Relaxed structures: Pm-3m Sc3InN(100) on Fm-3m Cu(100)

4 cells of Sc3InN(100) on 13 of Cu(100), with [001] along [015]; the film is strained by +2.2% and +2.2% in the plane and −1.2% along its normal. The learned potential PET-MAD placed the film on the substrate, for up to three pairs of terminations. DFT then relaxed up to 6 Å on each side of the interface, with the rest of the substrate held and the rest of the film rigid, and the same atoms of each slab alone.

The interface (91 Cu, 12 In, 12 N and 36 Sc atoms), relaxed in r2SCAN+rVV10:
151
Lattice="-7.5718 -5.0479 0 5.0479 -7.5718 0 0 0 38.4" pbc="T T F"
Cu -2.524 -10.097 7.345
Cu 0 -10.097 7.345
Cu -5.048 -7.573 7.345
Cu -2.524 -7.573 7.345
Cu 0 -7.573 7.345
Cu 2.524 -7.573 7.345
Cu -5.048 -5.049 7.345
Cu -2.524 -5.049 7.345
Cu 0 -5.049 7.345
Cu 2.524 -5.049 7.345
Cu -2.524 -2.525 7.345
Cu 0 -2.525 7.345
Cu 0 -0.001 7.345
Cu -1.263 -11.359 9.063
Cu -3.787 -8.835 9.063
Cu -1.263 -8.835 9.063
Cu 1.261 -8.835 9.063
Cu -6.31 -6.311 9.063
Cu -3.787 -6.311 9.063
Cu -1.263 -6.311 9.063
Cu 1.261 -6.311 9.063
Cu 3.785 -6.311 9.063
Cu -3.787 -3.787 9.063
Cu -1.263 -3.787 9.063
Cu 1.261 -3.787 9.063
Cu -1.263 -1.263 9.063
Cu -2.523 -10.095 10.841
Cu 0.001 -10.095 10.841
Cu -5.047 -7.571 10.841
Cu -2.523 -7.571 10.841
Cu 0.001 -7.571 10.841
Cu 2.525 -7.571 10.841
Cu -7.571 -5.047 10.841
Cu -5.047 -5.047 10.841
Cu -2.523 -5.047 10.841
Cu 0.001 -5.047 10.841
Cu 2.525 -5.047 10.841
Cu -2.523 -2.523 10.841
Cu 0.001 -2.523 10.841
Cu -1.262 -11.358 12.595
Cu -3.786 -8.834 12.595
Cu -1.262 -8.834 12.595
Cu 1.262 -8.834 12.595
Cu -6.31 -6.31 12.595
Cu -3.786 -6.31 12.595
Cu -1.262 -6.31 12.595
Cu 1.262 -6.31 12.595
Cu 3.786 -6.31 12.595
Cu -3.786 -3.786 12.595
Cu -1.262 -3.786 12.595
Cu 1.262 -3.786 12.595
Cu -1.262 -1.262 12.595
Cu -2.568 -10.062 14.343
Cu 0.034 -10.053 14.344
Cu -5.005 -5.082 14.344
Cu -0.034 -0.045 14.344
Cu -5.049 -7.612 14.377
Cu 2.484 -7.572 14.377
Cu -2.525 -7.532 14.377
Cu -0.004 -7.493 14.394
Cu 2.444 -5.052 14.395
Cu -2.446 -5.044 14.395
Cu 0.004 -2.603 14.395
Cu -2.484 -2.525 14.377
Cu -0.001 -5.048 14.481
Cu -1.262 -11.359 15.878
Cu -3.821 -8.853 16.118
Cu 1.243 -8.8 16.117
Cu -1.256 -8.726 16.08
Cu -6.316 -6.42 16.083
Cu -3.754 -6.292 16.12
Cu 3.677 -6.304 16.081
Cu -3.677 -3.794 16.082
Cu -1.244 -1.297 16.119
Cu 1.184 -6.328 16.372
Cu -1.28 -6.234 16.372
Cu 1.277 -3.864 16.375
Cu -1.186 -3.77 16.375
Cu -2.512 -12.504 17.639
Cu -0.013 -10.211 17.636
Cu -2.408 -10.109 17.638
Cu -5.165 -5.035 17.641
Cu 2.524 -7.68 17.921
Cu -4.941 -7.575 17.924
Cu -2.631 -7.573 17.922
Cu -2.526 -2.417 17.925
Cu -0.185 -7.81 18.169
Cu 2.758 -5.234 18.169
Cu -2.762 -4.866 18.172
Cu 0.183 -2.289 18.172
Cu -0.002 -5.052 18.301
Sc 0.701 -10.078 20.059
Sc -2.558 -9.39 20.059
Sc 4.339 -7.604 20.06
Sc -5.021 -5.766 20.06
Sc 1.287 -6.843 20.16
Sc -1.788 -6.341 20.16
Sc 1.781 -3.767 20.159
Sc -1.293 -3.266 20.16
N -0.517 -8.178 20.275
N 3.121 -5.567 20.275
N -3.127 -4.54 20.275
N 0.511 -1.929 20.275
In -1.266 -11.364 22.322
In 2.52 -8.84 22.384
Sc -0.614 -8.243 22.387
In -3.789 -7.578 22.385
Sc 3.184 -5.665 22.387
In -0.003 -5.054 22.442
Sc -3.192 -4.444 22.387
Sc 0.607 -1.867 22.387
Sc 0.629 -10.102 24.587
Sc -2.528 -9.471 24.587
N -0.635 -8.21 24.587
Sc 4.415 -7.578 24.587
Sc 1.257 -6.947 24.587
Sc -1.895 -6.316 24.587
Sc -5.052 -5.685 24.587
N 3.151 -5.686 24.587
N -3.159 -4.424 24.587
Sc 1.891 -3.792 24.587
Sc -1.267 -3.161 24.587
N 0.627 -1.9 24.587
In -1.262 -11.364 26.735
In 2.524 -8.84 26.735
In -3.786 -7.578 26.735
In 0 -5.054 26.735
Sc -0.633 -8.209 26.774
Sc 3.152 -5.685 26.774
Sc -3.157 -4.423 26.774
Sc 0.628 -1.899 26.774
Sc 0.632 -10.103 28.961
Sc -2.528 -9.474 28.962
N -0.634 -8.213 28.959
Sc 4.418 -7.579 28.961
Sc 1.258 -6.95 28.962
Sc -1.892 -6.317 28.961
Sc -5.052 -5.688 28.962
N 3.152 -5.689 28.959
N -3.158 -4.427 28.959
Sc 1.894 -3.793 28.961
Sc -1.266 -3.164 28.962
N 0.628 -1.903 28.959
In -1.264 -11.365 30.995
In 2.522 -8.841 30.995
In -3.788 -7.579 30.995
In -0.002 -5.055 30.995
Sc -0.634 -8.209 31.094
Sc 3.152 -5.685 31.094
Sc -3.158 -4.423 31.094
Sc 0.628 -1.899 31.094

The strained slab of Pm-3m Sc3InN(100) alone (12 In, 12 N and 36 Sc atoms), relaxed in r2SCAN+rVV10:
60
Lattice="-7.5718 -5.0479 0 5.0479 -7.5718 0 0 0 24" pbc="T T F"
Sc 0.622 -10.106 6.493
Sc -2.532 -9.476 6.493
Sc 4.408 -7.582 6.493
Sc 1.254 -6.954 6.493
Sc -1.902 -6.32 6.493
Sc -5.055 -5.691 6.493
Sc 1.884 -3.796 6.493
Sc -1.27 -3.167 6.493
N -0.637 -8.216 6.587
N 3.149 -5.693 6.588
N -3.162 -4.431 6.587
N 0.625 -1.907 6.587
In -1.27 -11.37 8.736
In 2.516 -8.846 8.736
In -3.794 -7.583 8.736
In -0.008 -5.06 8.736
Sc -0.64 -8.214 8.759
Sc 3.146 -5.69 8.759
Sc -3.163 -4.428 8.759
Sc 0.623 -1.904 8.759
Sc 0.625 -10.106 10.955
Sc -2.533 -9.475 10.955
N -0.639 -8.214 10.955
Sc 4.411 -7.582 10.955
Sc 1.253 -6.951 10.955
Sc -1.899 -6.32 10.955
Sc -5.057 -5.689 10.955
N 3.147 -5.691 10.955
N -3.163 -4.428 10.955
Sc 1.887 -3.796 10.955
Sc -1.271 -3.165 10.955
N 0.623 -1.905 10.955
In -1.267 -11.369 13.103
In 2.519 -8.845 13.103
Sc -0.638 -8.213 13.142
In -3.79 -7.583 13.103
Sc 3.148 -5.689 13.142
In -0.005 -5.059 13.103
Sc -3.162 -4.427 13.142
Sc 0.624 -1.903 13.142
Sc 0.628 -10.107 15.329
Sc -2.532 -9.478 15.33
N -0.639 -8.217 15.327
Sc 4.413 -7.583 15.329
Sc 1.254 -6.955 15.33
Sc -1.896 -6.322 15.329
Sc -5.056 -5.692 15.33
N 3.147 -5.693 15.327
N -3.163 -4.431 15.327
Sc 1.889 -3.798 15.329
Sc -1.27 -3.169 15.33
N 0.623 -1.907 15.327
In -1.268 -11.369 17.363
In 2.518 -8.845 17.363
In -3.792 -7.583 17.363
In -0.006 -5.059 17.363
Sc -0.639 -8.214 17.462
Sc 3.147 -5.69 17.462
Sc -3.163 -4.428 17.462
Sc 0.623 -1.904 17.462

The interface (91 Cu, 12 In, 12 N and 36 Sc atoms), relaxed in r2SCAN+rVV10:
151
Lattice="-7.5718 -5.0479 0 5.0479 -7.5718 0 0 0 38.4" pbc="T T F"
Cu -2.524 -10.097 7.342
Cu 0 -10.097 7.342
Cu -5.048 -7.573 7.342
Cu -2.524 -7.573 7.342
Cu 0 -7.573 7.342
Cu 2.524 -7.573 7.342
Cu -5.048 -5.049 7.342
Cu -2.524 -5.049 7.342
Cu 0 -5.049 7.342
Cu 2.524 -5.049 7.342
Cu -2.524 -2.525 7.342
Cu 0 -2.525 7.342
Cu 0 -0.001 7.342
Cu -1.263 -11.359 9.06
Cu -3.787 -8.835 9.06
Cu -1.263 -8.835 9.06
Cu 1.261 -8.835 9.06
Cu -6.31 -6.311 9.06
Cu -3.787 -6.311 9.06
Cu -1.263 -6.311 9.06
Cu 1.261 -6.311 9.06
Cu 3.785 -6.311 9.06
Cu -3.787 -3.787 9.06
Cu -1.263 -3.787 9.06
Cu 1.261 -3.787 9.06
Cu -1.263 -1.263 9.06
Cu -2.523 -10.095 10.838
Cu 0.001 -10.095 10.838
Cu -5.047 -7.571 10.838
Cu -2.523 -7.571 10.838
Cu 0.001 -7.571 10.838
Cu 2.525 -7.571 10.838
Cu -7.571 -5.047 10.838
Cu -5.047 -5.047 10.838
Cu -2.523 -5.047 10.838
Cu 0.001 -5.047 10.838
Cu 2.525 -5.047 10.838
Cu -2.523 -2.523 10.838
Cu 0.001 -2.523 10.838
Cu -1.262 -11.358 12.592
Cu -3.786 -8.834 12.592
Cu -1.262 -8.834 12.592
Cu 1.262 -8.834 12.592
Cu -6.31 -6.31 12.592
Cu -3.786 -6.31 12.592
Cu -1.262 -6.31 12.592
Cu 1.262 -6.31 12.592
Cu 3.786 -6.31 12.592
Cu -3.786 -3.786 12.592
Cu -1.262 -3.786 12.592
Cu 1.262 -3.786 12.592
Cu -1.262 -1.262 12.592
Cu -5.042 -7.57 14.332
Cu -2.487 -10.102 14.362
Cu 0.01 -10.066 14.41
Cu -2.476 -7.564 14.364
Cu 0.026 -7.588 14.409
Cu 2.51 -7.601 14.402
Cu 5.014 -7.56 14.36
Cu -0.009 -5.086 14.36
Cu 2.534 -5.093 14.361
Cu -5.053 -4.999 14.363
Cu -2.516 -5.016 14.361
Cu -2.556 -2.514 14.403
Cu -0.045 -2.531 14.359
Cu -3.727 -8.854 16.03
Cu -6.355 -6.287 16.018
Cu -3.76 -6.256 16.032
Cu 1.245 -3.836 16.016
Cu -1.268 -11.33 16.181
Cu -1.199 -8.806 16.22
Cu 1.287 -6.376 16.197
Cu -1.241 -6.309 16.181
Cu 3.79 -6.328 16.167
Cu -1.286 -3.794 16.163
Cu -3.817 -3.725 16.209
Cu -1.326 -1.29 16.187
Cu 1.26 -8.84 16.401
Cu -5.043 -7.573 17.531
Cu 0.079 -5.026 17.842
Cu 0.006 -0.084 17.837
Cu -2.553 -10.016 17.877
Cu -2.625 -7.503 17.896
Cu -5.122 -5.158 17.885
Cu -2.606 -5.058 17.868
Cu 2.574 -4.944 17.868
Cu 0.112 -2.581 17.856
Cu -0.087 -10.173 18.147
Cu -0.051 -7.485 18.144
Cu 2.608 -7.507 18.111
Cu -2.433 -2.608 18.113
Sc -5.003 -7.622 20.033
Sc -2.453 -11.417 20.125
Sc -1.212 -5.105 20.125
Sc 1.316 -8.872 20.156
In -1.785 -8.345 20.205
In 1.861 -5.78 20.215
In -4.274 -4.405 20.213
In -0.635 -1.86 20.223
N -2.466 -11.407 22.331
Sc -0.562 -10.16 22.339
Sc -3.734 -9.517 22.299
N -4.992 -7.624 22.292
Sc 3.198 -7.604 22.34
Sc 0.037 -7.003 22.34
Sc -3.102 -6.367 22.302
Sc -6.249 -5.73 22.305
N -1.211 -5.101 22.331
Sc 0.684 -3.834 22.302
Sc -2.456 -3.192 22.339
N 1.315 -8.88 22.358
Sc -2.469 -11.408 24.52
Sc 1.317 -8.883 24.53
In -1.845 -8.256 24.529
Sc -4.993 -7.624 24.508
In 1.946 -5.722 24.528
Sc -1.209 -5.099 24.52
In -4.36 -4.474 24.529
In -0.57 -1.941 24.528
N -2.47 -11.409 26.721
Sc -0.578 -10.146 26.721
Sc -3.729 -9.515 26.721
N 1.316 -8.885 26.721
N -4.994 -7.623 26.721
Sc 3.208 -7.622 26.721
Sc 0.056 -6.991 26.721
Sc -3.102 -6.36 26.721
Sc -6.253 -5.729 26.721
N -1.208 -5.099 26.721
Sc 0.684 -3.836 26.721
Sc -2.467 -3.205 26.721
Sc -2.469 -11.408 28.904
Sc 1.317 -8.884 28.904
In -1.833 -8.253 28.935
Sc -4.993 -7.622 28.904
In 1.953 -5.73 28.935
Sc -1.207 -5.098 28.904
In -4.357 -4.468 28.935
In -0.571 -1.944 28.935
N -2.468 -11.413 31.067
Sc -0.58 -10.153 31.136
Sc -3.735 -9.52 31.137
N 1.318 -8.889 31.067
N -4.992 -7.628 31.067
Sc 3.206 -7.63 31.136
Sc 0.051 -6.996 31.137
Sc -3.104 -6.368 31.136
Sc -6.259 -5.734 31.137
N -1.206 -5.104 31.067
Sc 0.682 -3.844 31.136
Sc -2.473 -3.21 31.137

The strained slab of Pm-3m Sc3InN(100) alone (12 In, 12 N and 36 Sc atoms), relaxed in r2SCAN+rVV10:
60
Lattice="-7.5718 -5.0479 0 5.0479 -7.5718 0 0 0 24" pbc="T T F"
Sc -2.467 -11.411 6.477
Sc 1.318 -8.887 6.477
Sc -4.991 -7.625 6.477
Sc -1.205 -5.101 6.477
In -1.836 -8.256 6.6
In 1.95 -5.732 6.6
In -4.36 -4.471 6.6
In -0.574 -1.947 6.6
N -2.467 -11.411 8.638
Sc -0.574 -10.149 8.625
Sc -3.729 -9.518 8.625
N 1.319 -8.887 8.638
N -4.991 -7.625 8.638
Sc 3.211 -7.625 8.625
Sc 0.057 -6.994 8.625
Sc -3.098 -6.363 8.625
Sc -6.253 -5.732 8.625
N -1.205 -5.101 8.638
Sc 0.687 -3.839 8.625
Sc -2.467 -3.208 8.625
Sc -2.467 -11.411 10.842
Sc 1.318 -8.887 10.842
Sc -4.991 -7.625 10.842
Sc -1.206 -5.101 10.842
In -1.836 -8.256 10.861
In 1.949 -5.732 10.861
In -4.36 -4.47 10.861
In -0.575 -1.946 10.861
N -2.468 -11.411 13.046
Sc -0.576 -10.148 13.046
Sc -3.728 -9.517 13.046
N 1.318 -8.887 13.046
N -4.992 -7.625 13.046
Sc 3.21 -7.624 13.046
Sc 0.058 -6.993 13.046
Sc -3.1 -6.362 13.046
Sc -6.252 -5.731 13.046
N -1.206 -5.101 13.046
Sc 0.686 -3.838 13.046
Sc -2.466 -3.207 13.046
Sc -2.467 -11.41 15.23
Sc 1.319 -8.886 15.23
Sc -4.991 -7.624 15.23
Sc -1.205 -5.1 15.23
In -1.832 -8.256 15.261
In 1.954 -5.732 15.261
In -4.355 -4.47 15.261
In -0.57 -1.946 15.261
N -2.466 -11.416 17.392
N 1.32 -8.892 17.392
N -4.99 -7.63 17.392
N -1.204 -5.106 17.392
Sc -0.578 -10.156 17.462
Sc -3.734 -9.522 17.462
Sc 3.207 -7.632 17.462
Sc 0.052 -6.998 17.462
Sc -3.103 -6.37 17.462
Sc -6.258 -5.736 17.462
Sc 0.683 -3.846 17.462
Sc -2.472 -3.212 17.462
